Relaxed structures: P31c Si3N4(10-10) on Pnma Sb2Se3(100)

2 cells of Si3N4(10-10) on 2 of Sb2Se3(100), with [1-210] along [010]; the film is strained by +3.6% and +3.1% in the plane and −2.0% along its normal. The learned potential PET-MAD placed the film on the substrate, for up to three pairs of terminations. DFT then relaxed up to 6 Å on each side of the interface, with the rest of the substrate held and the rest of the film rigid, and the same atoms of each slab alone.

The interface (96 N, 32 Sb, 48 Se and 72 Si atoms), relaxed in r2SCAN+rVV10:
248
Lattice="7.983 0 0 0 11.6356 0 0 0 57.6" pbc="T T F"
Se 0.994 2.22 7.04
Se 4.985 2.22 7.04
Sb 2.986 0.526 7.912
Sb 6.977 0.526 7.912
Se 2.988 5.281 7.857
Se 6.979 5.281 7.857
Se 0.997 10.084 9.036
Se 4.989 10.084 9.036
Sb 0.992 4.043 9.102
Sb 4.984 4.043 9.102
Sb 2.988 7.879 10.019
Sb 6.979 7.879 10.019
Se 2.992 1.492 10.29
Se 6.983 1.492 10.29
Se 0.994 6.416 11.121
Se 4.985 6.416 11.121
Sb 0.993 11.212 11.365
Sb 4.984 11.212 11.365
Se 2.994 9.385 12.19
Se 6.985 9.385 12.19
Se 0.998 3.567 13.144
Se 4.989 3.567 13.144
Sb 2.994 5.378 13.923
Sb 6.985 5.378 13.923
Se 2.994 0.633 14.135
Se 6.985 0.633 14.135
Se 0.998 7.304 15.025
Se 4.989 7.304 15.025
Sb 0.998 1.996 15.305
Sb 4.989 1.996 15.305
Sb 2.994 9.64 16.025
Sb 6.985 9.64 16.025
Se 2.994 4.331 16.305
Se 6.985 4.331 16.305
Se 0.998 11.002 17.195
Se 4.989 11.002 17.195
Sb 0.998 6.258 17.407
Sb 4.989 6.258 17.407
Se 2.994 8.068 18.186
Se 6.985 8.068 18.186
Se 0.998 2.251 19.141
Se 4.989 2.251 19.141
Sb 2.994 0.44 19.92
Sb 6.985 0.44 19.92
Se 2.994 5.184 20.132
Se 6.985 5.184 20.132
Se 0.998 10.149 21.021
Se 4.989 10.149 21.021
Sb 0.998 3.822 21.302
Sb 4.989 3.822 21.302
Sb 2.994 7.814 22.021
Sb 6.985 7.814 22.021
Se 2.994 1.487 22.302
Se 6.985 1.487 22.302
Se 0.998 6.451 23.191
Se 4.989 6.451 23.191
Sb 0.998 11.196 23.403
Sb 4.989 11.196 23.403
Se 2.994 9.385 24.183
Se 6.985 9.385 24.183
Se 1.006 3.717 25.258
Se 5.407 3.69 25.31
Sb 3.348 5.457 25.906
Se 3.292 0.697 26.129
Se 7.178 0.726 26.178
Se 5.369 7.154 26.774
Sb 7.071 5.265 26.869
Se 1.177 7.324 26.928
Sb 1.37 2.272 27.437
Sb 5.248 2.015 27.503
Sb 3.304 10.156 27.84
Sb 7.239 10.184 27.796
Se 3.18 4.256 28.25
Se 1.308 11.062 29.271
Se 5.25 11.19 29.326
Sb 1.263 6.592 29.382
Se 7.326 3.071 29.562
Se 7.004 8.017 29.838
Se 3.175 8.109 30.352
Sb 4.173 5.764 31.176
Si 7.482 2.966 31.8
Si 7.419 8.787 31.916
N 7.883 4.644 32.347
N 7.788 10.453 32.327
N 2.606 11.326 32.434
N 0.313 1.676 32.592
N 5.888 3.165 32.611
N 2.669 5.622 32.581
Si 1.034 0.012 32.745
Si 0.994 5.887 32.677
N 0.352 7.507 32.676
N 5.83 8.944 32.696
N 5.387 6.117 32.849
N 5.269 0.264 33.046
Si 6.356 4.736 33.201
Si 6.287 10.557 33.234
Si 3.623 0.062 33.684
Si 5.414 1.864 33.684
Si 5.385 7.632 33.717
Si 0.315 1.826 34.339
Si 3.079 5.967 34.25
N 3.796 1.811 34.36
Si 0.355 7.682 34.406
N 3.772 7.578 34.477
N 0.992 0.265 34.57
N 1.224 6.069 34.602
N 6.674 1.902 34.895
N 1.227 3.225 34.868
N 6.711 4.744 34.89
N 6.697 7.597 34.906
N 1.233 9.066 34.899
N 6.697 10.461 34.919
N 3.868 10.421 34.993
N 3.793 4.623 35.111
Si 2.945 3.012 35.287
Si 2.957 8.946 35.302
Si 0.385 4.664 35.392
Si 0.364 10.544 35.394
Si 5.351 4.718 35.972
Si 5.348 10.529 35.954
Si 6.347 1.825 36.556
Si 6.345 7.645 36.574
N 5.455 0.348 36.926
N 5.407 3.255 36.941
N 5.456 6.167 36.932
N 5.401 9.061 36.943
N 2.703 2.765 37.009
N 2.707 8.61 37.008
N 0.48 4.641 37.117
N 0.477 10.456 37.13
N 7.891 1.731 37.429
N 7.891 7.549 37.429
Si 1.082 3.051 37.662
Si 1.082 8.869 37.662
Si 4.091 3.048 38.052
Si 4.091 8.866 38.052
Si 0.099 0.141 38.218
Si 0.099 5.959 38.218
Si 5.072 0.143 38.608
Si 5.072 5.961 38.608
N 3.898 4.64 38.837
N 3.898 10.458 38.837
N 4.441 1.709 39.143
N 4.441 7.527 39.143
N 6.689 5.667 39.232
N 6.689 11.485 39.232
N 1.486 3.263 39.347
N 1.486 9.081 39.347
N 1.411 0.338 39.364
N 1.411 6.156 39.364
Si 2.378 4.737 39.728
Si 2.378 10.555 39.728
Si 1.362 1.823 40.32
Si 1.362 7.641 40.32
Si 6.923 0.173 40.922
Si 4.382 1.832 40.881
Si 6.923 5.99 40.922
Si 4.382 7.65 40.881
N 7.759 1.74 41.115
N 7.759 7.558 41.115
N 5.226 0.356 41.403
N 2.723 1.833 41.418
N 5.226 3.267 41.438
N 2.72 4.74 41.423
N 5.226 6.174 41.403
N 2.723 7.65 41.418
N 5.226 9.085 41.438
N 2.72 10.558 41.423
N 7.758 4.648 41.725
N 7.758 10.466 41.725
Si 6.923 3.081 41.918
Si 6.923 8.899 41.918
Si 4.38 4.742 41.961
Si 4.38 10.56 41.961
Si 1.36 4.735 42.52
Si 1.36 10.553 42.52
Si 2.376 1.83 43.112
Si 2.376 7.648 43.112
N 1.48 0.358 43.493
N 1.408 3.25 43.474
N 1.48 6.176 43.493
N 1.408 9.067 43.474
N 6.689 2.758 43.607
N 6.689 8.576 43.607
N 4.439 4.617 43.7
N 4.439 10.434 43.7
N 3.9 1.731 44
N 3.9 7.549 44
Si 5.074 3.051 44.233
Si 5.074 8.869 44.233
Si 0.099 3.048 44.622
Si 0.099 8.866 44.622
Si 4.09 0.141 44.788
Si 4.09 5.959 44.788
Si 1.081 0.143 45.178
Si 1.081 5.961 45.178
N 7.889 4.64 45.407
N 7.889 10.458 45.407
N 0.449 1.709 45.713
N 0.449 7.527 45.713
N 2.697 5.667 45.803
N 2.697 11.485 45.803
N 5.404 0.34 45.88
N 5.453 3.251 45.912
N 5.404 6.157 45.88
N 5.453 9.069 45.912
Si 6.337 4.735 46.252
Si 6.337 10.553 46.252
Si 5.342 1.79 46.869
Si 5.342 7.608 46.869
Si 0.359 1.778 47.427
Si 0.359 7.596 47.427
Si 2.959 0.144 47.543
Si 2.959 5.962 47.543
N 3.866 1.672 47.823
N 3.866 7.49 47.823
N 1.217 0.311 47.94
N 6.691 1.76 47.927
N 6.676 4.77 47.92
N 1.217 6.128 47.94
N 6.691 7.577 47.927
N 6.676 10.588 47.92
N 1.017 3.151 48.218
N 1.017 8.969 48.218
Si 0.342 4.7 48.355
N 3.779 4.692 48.441
Si 0.342 10.518 48.355
N 3.779 10.51 48.441
Si 3.628 2.949 49.106
Si 5.384 4.76 49.095
Si 3.628 8.767 49.106
Si 5.384 10.577 49.095
Si 6.265 1.893 49.588
Si 6.265 7.711 49.588
N 5.255 3.196 49.805
N 5.255 9.014 49.805
Si 1.109 2.929 50.018
Si 1.109 8.746 50.018
N 5.899 0.238 50.176
N 0.384 4.589 50.186
N 5.899 6.056 50.176
N 0.384 10.407 50.186
N 2.633 2.557 50.364
N 2.633 8.375 50.364
N 7.821 1.806 50.485
N 7.821 7.623 50.485
Si 7.544 0.14 50.581
Si 7.544 5.958 50.581

The strained slab of P31c Si3N4(10-10) alone (96 N and 72 Si atoms), relaxed in r2SCAN+rVV10:
168
Lattice="7.983 0 0 0 11.6356 0 0 0 32" pbc="T T F"
Si 7.582 3.06 6.801
Si 7.582 8.877 6.801
N 7.857 4.723 6.927
N 7.856 10.541 6.926
N 2.662 5.487 7.037
N 2.661 11.305 7.036
N 0.413 1.692 7.218
N 5.935 3.159 7.231
N 0.413 7.51 7.218
N 5.935 8.977 7.231
Si 1.133 0.04 7.395
Si 1.134 5.857 7.395
N 5.288 0.296 7.605
N 5.289 6.114 7.605
Si 6.303 4.806 7.819
Si 6.303 10.624 7.819
Si 3.658 0.056 8.296
Si 5.416 1.866 8.305
Si 3.659 5.873 8.297
Si 5.416 7.684 8.305
Si 0.36 1.816 9.043
N 3.807 1.798 8.956
Si 0.36 7.633 9.043
N 3.807 7.616 8.956
N 1.035 0.256 9.189
N 1.035 6.074 9.19
N 6.695 1.87 9.494
N 1.24 3.239 9.465
N 6.717 4.673 9.488
N 6.695 7.687 9.495
N 1.24 9.056 9.465
N 6.717 10.491 9.488
N 3.899 4.589 9.566
N 3.9 10.407 9.566
Si 2.982 3.073 9.843
Si 2.982 8.892 9.843
Si 0.384 4.697 9.99
Si 0.384 10.515 9.99
Si 5.363 4.703 10.542
Si 5.363 10.521 10.542
Si 6.352 1.827 11.16
Si 6.352 7.644 11.16
N 5.471 0.344 11.508
N 5.424 3.251 11.537
N 5.471 6.161 11.508
N 5.424 9.069 11.537
N 2.724 2.797 11.572
N 2.724 8.615 11.572
N 0.483 4.633 11.714
N 0.483 10.45 11.714
N 7.906 1.729 12.009
N 7.906 7.547 12.009
Si 1.097 3.049 12.242
Si 1.097 8.867 12.242
Si 4.106 3.046 12.632
Si 4.106 8.864 12.632
Si 0.114 0.139 12.797
Si 0.114 5.957 12.797
Si 5.087 0.141 13.188
Si 5.087 5.959 13.188
N 3.913 4.638 13.417
N 3.913 10.456 13.417
N 4.456 1.707 13.723
N 4.456 7.525 13.723
N 6.704 5.665 13.812
N 6.704 11.482 13.812
N 1.426 0.336 13.944
N 1.501 3.261 13.927
N 1.426 6.154 13.944
N 1.501 9.079 13.927
Si 2.393 4.735 14.308
Si 2.393 10.553 14.308
Si 1.377 1.821 14.9
Si 1.377 7.639 14.9
Si 6.938 0.171 15.502
Si 4.397 1.83 15.461
Si 6.938 5.988 15.502
Si 4.397 7.648 15.461
N 7.774 1.738 15.695
N 7.774 7.556 15.695
N 5.241 0.354 15.983
N 2.738 1.83 15.998
N 5.241 3.265 16.018
N 2.735 4.738 16.003
N 5.241 6.172 15.983
N 2.738 7.648 15.998
N 5.241 9.083 16.018
N 2.735 10.556 16.003
N 7.773 4.646 16.305
N 7.773 10.464 16.305
Si 6.938 3.079 16.498
Si 4.394 4.74 16.541
Si 6.938 8.897 16.498
Si 4.394 10.558 16.541
Si 1.375 4.733 17.1
Si 1.375 10.551 17.1
Si 2.391 1.828 17.692
Si 2.391 7.646 17.692
N 1.495 0.356 18.073
N 1.423 3.247 18.054
N 1.495 6.173 18.073
N 1.423 9.065 18.054
N 6.704 2.756 18.187
N 6.704 8.574 18.187
N 4.453 4.614 18.28
N 4.453 10.432 18.28
N 3.915 1.729 18.579
N 3.915 7.547 18.579
Si 5.089 3.049 18.812
Si 5.089 8.867 18.812
Si 0.114 3.046 19.202
Si 0.114 8.864 19.202
Si 4.105 0.139 19.368
Si 4.105 5.957 19.368
Si 1.096 0.141 19.758
Si 1.096 5.959 19.758
N 7.904 4.638 19.987
N 7.904 10.456 19.987
N 0.464 1.707 20.293
N 0.464 7.525 20.293
N 2.712 5.665 20.383
N 2.712 11.482 20.383
N 5.419 0.338 20.46
N 5.468 3.249 20.492
N 5.419 6.155 20.46
N 5.468 9.066 20.492
Si 6.352 4.733 20.832
Si 6.352 10.55 20.832
Si 5.356 1.788 21.449
Si 5.356 7.606 21.449
Si 0.374 1.776 22.007
Si 0.374 7.594 22.007
Si 2.974 0.142 22.123
Si 2.974 5.96 22.123
N 3.881 1.67 22.403
N 3.881 7.488 22.403
N 1.232 0.308 22.52
N 6.706 1.758 22.507
N 6.691 4.768 22.5
N 1.232 6.126 22.52
N 6.706 7.575 22.507
N 6.691 10.585 22.5
N 1.032 3.149 22.798
N 1.032 8.967 22.798
Si 0.357 4.698 22.935
Si 0.357 10.516 22.935
N 3.793 4.69 23.021
N 3.793 10.508 23.021
Si 3.643 2.947 23.686
Si 5.399 4.758 23.675
Si 3.643 8.764 23.686
Si 5.399 10.575 23.675
Si 6.28 1.891 24.168
Si 6.28 7.709 24.168
N 5.27 3.194 24.385
N 5.27 9.012 24.385
Si 1.124 2.927 24.598
Si 1.124 8.744 24.598
N 5.913 0.236 24.756
N 0.399 4.587 24.766
N 5.913 6.053 24.756
N 0.399 10.405 24.766
N 2.648 2.555 24.944
N 2.648 8.373 24.944
N 7.836 1.804 25.065
N 7.836 7.621 25.065
Si 7.559 0.138 25.161
Si 7.559 5.956 25.161

The interface (96 N, 32 Sb, 48 Se and 72 Si atoms), relaxed in r2SCAN+rVV10:
248
Lattice="7.983 0 0 0 11.6356 0 0 0 60.48" pbc="T T F"
Se 0.994 2.22 7.869
Se 4.985 2.22 7.869
Sb 2.986 0.526 8.741
Sb 6.977 0.526 8.741
Se 2.988 5.281 8.686
Se 6.979 5.281 8.686
Sb 0.992 4.043 9.931
Sb 4.984 4.043 9.931
Se 0.997 10.084 9.865
Se 4.989 10.084 9.865
Sb 2.988 7.879 10.848
Sb 6.979 7.879 10.848
Se 2.992 1.492 11.119
Se 6.983 1.492 11.119
Se 0.994 6.416 11.95
Se 4.985 6.416 11.95
Sb 0.993 11.212 12.194
Sb 4.984 11.212 12.194
Se 2.994 9.385 13.019
Se 6.985 9.385 13.019
Se 0.998 3.567 13.973
Se 4.989 3.567 13.973
Sb 2.994 5.378 14.752
Sb 6.985 5.378 14.752
Se 2.994 0.633 14.965
Se 6.985 0.633 14.965
Se 0.998 7.304 15.854
Se 4.989 7.304 15.854
Sb 0.998 1.996 16.135
Sb 4.989 1.996 16.135
Sb 2.994 9.64 16.854
Sb 6.985 9.64 16.854
Se 2.994 4.331 17.134
Se 6.985 4.331 17.134
Se 0.998 11.002 18.024
Se 4.989 11.002 18.024
Sb 0.998 6.258 18.236
Sb 4.989 6.258 18.236
Se 2.994 8.068 19.015
Se 6.985 8.068 19.015
Se 0.998 2.251 19.97
Se 4.989 2.251 19.97
Sb 2.994 0.44 20.749
Sb 6.985 0.44 20.749
Se 2.994 5.184 20.961
Se 6.985 5.184 20.961
Se 0.998 10.149 21.851
Se 4.989 10.149 21.851
Sb 0.998 3.822 22.131
Sb 4.989 3.822 22.131
Sb 2.994 7.814 22.85
Sb 6.985 7.814 22.85
Se 2.994 1.487 23.131
Se 6.985 1.487 23.131
Se 0.998 6.451 24.02
Se 4.989 6.451 24.02
Sb 0.998 11.196 24.232
Sb 4.989 11.196 24.232
Se 2.994 9.385 25.012
Se 6.985 9.385 25.012
Se 0.876 3.732 26.134
Se 5.014 3.744 26.061
Se 6.997 0.699 26.922
Sb 2.897 5.68 26.935
Se 2.944 0.826 26.985
Sb 7.008 5.812 26.993
Se 4.942 7.46 27.845
Se 1.031 7.31 28.12
Sb 0.946 2.146 28.153
Sb 4.891 2.458 28.242
Sb 6.975 10.146 28.453
Sb 2.907 10.155 28.454
Se 2.989 4.229 29.17
Se 6.795 4.555 29.38
Se 4.918 10.865 29.988
Se 0.961 10.913 30.066
Sb 5.002 6.32 30.362
Sb 1.031 6.117 31.087
Se 6.969 7.913 31.475
Se 2.703 7.931 32.237
N 5.365 5.499 32.557
N 5.108 0.622 32.735
N 2.495 11.066 32.77
N 2.637 4.548 32.856
N 0.102 5.356 32.851
N 7.704 10.968 33.081
Si 6.718 6.296 33.173
Si 4.08 5.01 33.412
Si 3.954 11.31 33.372
Si 6.556 0.376 33.455
Si 1.209 10.852 33.797
Si 1.375 4.972 33.887
Si 2.245 7.92 34.46
N 6.551 6.851 34.834
N 1.345 9.391 34.837
Si 2.133 2.105 34.865
N 1.23 3.554 34.929
N 1.392 6.461 34.949
N 1.294 0.675 34.982
N 6.521 1.183 34.988
N 4.279 5.18 35.118
N 4.267 11.018 35.092
N 3.804 8.069 35.325
N 3.748 2.272 35.38
Si 4.925 0.92 35.632
Si 4.957 6.752 35.584
Si 7.958 6.699 35.933
Si 7.893 0.878 36.019
Si 3.901 9.646 36.139
Si 3.912 3.877 36.203
Si 0.904 9.604 36.505
Si 0.855 3.83 36.604
N 7.709 5.148 36.801
N 7.711 10.934 36.793
N 0.241 2.244 37.104
N 0.235 8.049 37.062
N 2.496 4.098 37.188
N 2.507 9.891 37.172
N 5.31 0.716 37.31
N 5.213 3.646 37.33
N 5.34 6.552 37.267
N 5.208 9.458 37.307
Si 6.196 5.066 37.677
Si 6.192 10.85 37.675
Si 5.172 2.15 38.281
Si 5.171 7.976 38.261
Si 0.207 2.128 38.827
Si 0.207 7.946 38.827
Si 2.748 3.788 38.868
Si 2.748 9.605 38.868
N 3.583 2.22 39.06
N 3.583 8.038 39.06
N 1.05 3.604 39.349
N 1.05 9.422 39.349
N 1.05 0.693 39.384
N 6.53 2.128 39.364
N 6.527 5.038 39.369
N 1.05 6.511 39.384
N 6.53 7.946 39.364
N 6.527 10.856 39.369
N 3.582 5.13 39.671
N 3.582 10.948 39.671
Si 2.747 0.879 39.864
Si 0.204 5.036 39.907
Si 2.747 6.697 39.864
Si 0.204 10.854 39.907
Si 5.167 5.043 40.466
Si 5.167 10.861 40.466
Si 6.184 2.131 41.058
Si 6.184 7.948 41.058
N 5.215 0.711 41.42
N 5.288 3.603 41.439
N 5.215 6.529 41.42
N 5.288 9.42 41.439
N 2.513 1.202 41.553
N 0.263 5.162 41.646
N 2.513 7.02 41.553
N 0.263 10.979 41.646
N 7.707 2.229 41.945
N 7.707 8.047 41.945
Si 0.898 0.909 42.178
Si 0.898 6.727 42.178
Si 3.906 0.912 42.568
Si 3.906 6.73 42.568
Si 7.898 3.819 42.734
Si 7.898 9.637 42.734
Si 4.888 3.817 43.124
Si 4.888 9.635 43.124
N 3.713 5.138 43.353
N 3.713 10.956 43.353
N 4.256 2.251 43.659
N 6.504 4.111 43.749
N 4.256 8.069 43.659
N 6.504 9.929 43.749
N 1.302 0.698 43.863
N 1.226 3.622 43.88
N 1.302 6.515 43.863
N 1.226 9.44 43.88
Si 2.193 5.041 44.244
Si 2.193 10.858 44.244
Si 1.178 2.137 44.837
Si 1.178 7.955 44.837
Si 4.198 2.128 45.397
Si 6.739 3.788 45.438
Si 4.198 7.946 45.397
Si 6.739 9.605 45.438
N 7.575 2.22 45.631
N 7.575 8.038 45.631
N 2.538 2.128 45.934
N 5.042 3.604 45.919
N 2.536 5.038 45.94
N 2.538 7.946 45.934
N 5.042 9.422 45.919
N 2.536 10.856 45.94
N 5.042 0.693 45.955
N 5.042 6.511 45.955
N 7.573 5.13 46.241
N 7.573 10.948 46.241
Si 6.739 0.879 46.434
Si 6.739 6.697 46.434
Si 4.195 5.036 46.477
Si 4.195 10.854 46.477
Si 1.176 5.043 47.037
Si 1.176 10.861 47.037
Si 2.197 2.13 47.618
Si 2.197 7.948 47.618
N 1.222 0.72 47.988
N 1.321 3.617 48.013
N 1.222 6.538 47.988
N 1.321 9.435 48.013
N 6.492 1.182 48.124
N 6.492 7 48.124
N 4.24 5.139 48.225
N 4.24 10.957 48.225
N 3.712 2.221 48.502
N 3.712 8.039 48.502
Si 4.859 0.91 48.738
Si 4.859 6.728 48.738
Si 7.909 0.959 49.129
Si 7.909 6.777 49.129
Si 3.911 3.776 49.337
Si 3.911 9.594 49.337
Si 0.949 3.808 49.699
Si 0.949 9.626 49.699
N 7.758 5.153 49.937
N 7.758 10.971 49.937
N 0.283 2.267 50.2
N 0.283 8.085 50.2
N 5.275 0.627 50.4
N 5.323 3.545 50.363
N 2.535 4.043 50.373
Si 6.14 4.993 50.395
N 5.275 6.444 50.4
N 5.323 9.363 50.363
N 2.535 9.861 50.373
Si 6.14 10.811 50.395
Si 5.231 2.024 51.555
Si 5.231 7.841 51.555
Si 2.572 3.2 51.912
Si 2.572 9.018 51.912
Si 7.975 2.383 51.953
Si 7.975 8.2 51.953
N 3.74 2.158 52.221
N 3.74 7.976 52.221
N 6.56 1.895 52.514
N 6.56 7.712 52.514
N 1.108 3.339 52.631
N 1.108 9.157 52.631

The strained slab of P31c Si3N4(10-10) alone (96 N and 72 Si atoms), relaxed in r2SCAN+rVV10:
168
Lattice="7.983 0 0 0 11.6356 0 0 0 33.6" pbc="T T F"
N 5.1 0.414 6.821
N 5.1 6.232 6.821
N 2.571 4.754 6.943
N 2.571 10.572 6.943
N 7.743 5.069 7.221
N 7.743 10.886 7.221
Si 6.56 0.268 7.545
Si 3.977 5.281 7.489
Si 6.56 6.086 7.544
Si 3.977 11.098 7.489
Si 1.243 4.918 7.902
Si 1.243 10.735 7.902
Si 2.157 2.07 9.032
Si 2.157 7.888 9.032
N 1.337 0.623 9.078
N 6.531 1.119 9.074
N 1.284 3.517 9.052
N 1.337 6.441 9.078
N 6.531 6.936 9.074
N 1.284 9.335 9.052
N 4.272 5.172 9.247
N 4.272 10.99 9.247
N 3.776 2.24 9.507
N 3.776 8.058 9.507
Si 4.945 0.894 9.747
Si 4.944 6.712 9.747
Si 7.91 0.858 10.106
Si 7.91 6.675 10.106
Si 3.912 3.859 10.315
Si 3.912 9.677 10.315
Si 0.87 3.801 10.711
Si 0.87 9.619 10.712
N 7.708 5.118 10.946
N 7.708 10.936 10.947
N 0.252 2.212 11.231
N 0.252 8.03 11.231
N 2.502 4.071 11.33
N 2.502 9.889 11.33
N 5.316 0.705 11.44
N 5.316 6.523 11.439
N 5.21 3.626 11.467
N 5.21 9.443 11.467
Si 6.189 5.035 11.825
Si 6.189 10.853 11.825
Si 5.172 2.135 12.417
Si 5.172 7.952 12.417
Si 0.208 2.109 12.976
Si 2.749 3.769 13.016
Si 0.208 7.927 12.976
Si 2.749 9.587 13.016
N 3.584 2.201 13.209
N 3.584 8.019 13.209
N 1.051 0.675 13.533
N 6.531 2.109 13.512
N 1.051 3.586 13.497
N 6.529 5.02 13.518
N 1.051 6.492 13.533
N 6.531 7.927 13.512
N 1.051 9.403 13.497
N 6.529 10.838 13.518
N 3.583 5.111 13.819
N 3.583 10.929 13.819
Si 2.749 0.86 14.012
Si 2.749 6.678 14.012
Si 0.205 5.017 14.055
Si 0.205 10.835 14.055
Si 5.168 5.024 14.615
Si 5.168 10.842 14.615
Si 6.185 2.112 15.207
Si 6.185 7.93 15.207
N 5.217 0.692 15.568
N 5.289 3.584 15.587
N 5.217 6.51 15.568
N 5.289 9.402 15.587
N 2.514 1.183 15.701
N 2.514 7.001 15.701
N 0.264 5.143 15.794
N 0.264 10.961 15.794
N 7.708 2.211 16.094
N 7.708 8.028 16.094
Si 0.899 0.89 16.327
Si 0.899 6.708 16.327
Si 3.908 0.894 16.716
Si 3.908 6.711 16.716
Si 7.899 3.8 16.882
Si 7.899 9.618 16.882
Si 4.889 3.799 17.272
Si 4.889 9.616 17.272
N 3.715 5.12 17.502
N 3.715 10.937 17.502
N 4.258 2.232 17.807
N 4.258 8.05 17.807
N 6.506 4.093 17.897
N 6.506 9.911 17.897
N 1.303 0.679 18.011
N 1.228 3.603 18.029
N 1.303 6.497 18.011
N 1.228 9.421 18.029
Si 2.195 5.022 18.393
Si 2.195 10.84 18.393
Si 1.179 2.119 18.985
Si 1.179 7.936 18.985
Si 4.199 2.109 19.546
Si 4.199 7.927 19.546
Si 6.74 3.769 19.587
Si 6.74 9.587 19.587
N 7.576 2.201 19.779
N 7.576 8.019 19.779
N 5.043 0.675 20.103
N 2.54 2.109 20.083
N 5.043 3.586 20.067
N 2.537 5.02 20.088
N 5.043 6.492 20.103
N 2.54 7.927 20.083
N 5.043 9.403 20.067
N 2.537 10.838 20.088
N 7.575 5.111 20.39
N 7.575 10.929 20.39
Si 6.74 0.86 20.583
Si 4.197 5.017 20.626
Si 6.74 6.678 20.583
Si 4.197 10.835 20.626
Si 1.177 5.024 21.185
Si 1.177 10.842 21.185
Si 2.198 2.111 21.766
Si 2.198 7.929 21.766
N 1.223 0.701 22.137
N 1.223 6.519 22.137
N 1.322 3.598 22.162
N 1.322 9.416 22.162
N 6.494 1.164 22.273
N 6.494 6.981 22.273
N 4.242 5.121 22.374
N 4.242 10.939 22.374
N 3.714 2.202 22.65
N 3.714 8.02 22.65
Si 4.86 0.892 22.886
Si 4.86 6.709 22.886
Si 7.91 0.941 23.278
Si 7.91 6.758 23.278
Si 3.912 3.757 23.485
Si 3.912 9.575 23.485
Si 0.95 3.79 23.848
Si 0.95 9.608 23.848
N 7.759 5.135 24.086
N 7.759 10.953 24.086
N 0.285 2.248 24.348
N 0.285 8.066 24.348
N 5.277 0.608 24.548
N 5.325 3.527 24.512
N 2.537 4.024 24.521
Si 6.141 4.974 24.544
N 5.277 6.426 24.548
N 5.325 9.345 24.512
N 2.537 9.842 24.521
Si 6.141 10.792 24.544
Si 5.233 2.005 25.703
Si 5.233 7.823 25.703
Si 7.976 2.364 26.102
Si 2.573 3.181 26.061
Si 7.976 8.182 26.102
Si 2.573 8.999 26.061
N 3.742 2.14 26.37
N 3.742 7.957 26.37
N 6.562 1.876 26.662
N 6.562 7.694 26.662
N 1.109 3.321 26.779
N 1.109 9.139 26.779
